Relaxed point defects in Rb2Ir3O8 (C2/m)

Each is one defect in a periodic cell, named by the atoms that it adds and removes. Nearby atoms may have rearranged, and its site needn't be the most stable one. Unless it was free, the lattice is the bulk crystal's, which may come from another functional.

One O vacancy (Ir18O47Rb12), relaxed in r2SCAN:
77
Lattice="8.2416 3.1296 -5.0801 -3.1166 -3.1303 -10.2346 6.8319 12.5214 -20.4196" pbc="T T T"
Ir 10.241 12.503 -30.624
O 9.124 11.048 -29.908
O 4.092 9.422 -28.624
O 10.643 12.589 -28.628
Ir 9.454 7.995 -28.042
Ir 9.456 10.782 -28.05
Rb 6.115 9.391 -26.639
Rb 12.415 12.501 -26.417
O 3.279 8.053 -26.242
O 9.689 11.042 -26.177
Ir 8.527 6.299 -25.526
Ir 8.524 12.472 -25.534
O 7.282 7.645 -24.824
O 7.276 11.13 -24.825
O 13.863 14.287 -24.813
Rb 4.704 6.285 -24.695
O 8.9 12.508 -23.501
O 8.87 9.387 -23.087
O 2.495 6.258 -23.045
Ir 7.674 7.857 -22.956
Ir 7.673 10.915 -22.958
O 6.483 9.387 -22.804
O 13.053 12.529 -22.809
O 6.448 6.253 -22.449
Rb 10.732 12.534 -21.356
O 1.45 4.603 -21.091
O 8.054 7.609 -21.094
O 8.054 11.171 -21.096
Ir 6.825 6.247 -20.416
O 5.589 4.896 -19.729
O 5.625 7.633 -19.729
O 12.221 10.86 -19.664
Rb 2.97 6.261 -19.466
Rb 9.496 9.39 -19.51
O 0.653 3.128 -18.41
O 7.206 6.248 -18.384
O 7.202 9.397 -17.993
Ir 5.966 1.598 -17.886
Ir 5.962 4.661 -17.861
Ir 6 7.867 -17.86
Ir 6.001 10.929 -17.865
O 4.764 3.125 -17.759
O 4.75 6.288 -17.336
O 11.301 9.476 -17.326
Rb 2.468 3.129 -16.231
Rb 9.002 6.242 -16.195
O -0.223 1.732 -16.03
O 6.295 4.886 -15.987
O 6.372 7.625 -15.993
Ir 5.118 0.018 -15.314
Ir 5.111 6.284 -15.299
O 3.89 1.379 -14.631
O 3.856 4.942 -14.628
O 10.446 8.029 -14.628
Rb 1.228 -0.022 -14.434
O 5.513 6.195 -13.305
O -1.086 0.003 -12.927
O 5.43 3.153 -12.888
Ir 4.245 1.62 -12.758
Ir 4.247 4.695 -12.761
O 3.045 3.157 -12.638
O 9.582 6.234 -12.632
O 3.04 -0.018 -12.243
Rb 7.296 6.273 -11.107
O -1.909 -1.746 -10.933
O 4.583 1.387 -10.889
O 4.638 4.952 -10.9
O 2.145 1.311 -9.528
O 8.734 4.477 -9.528
Rb -0.487 0.012 -9.299
Rb 6.04 3.118 -9.301
O 3.722 3.105 -7.797
Ir 2.541 1.563 -7.665
Ir 2.539 4.641 -7.67
O 1.352 -0.091 -7.15
O 7.859 3.13 -7.113
O 2.926 1.303 -5.802
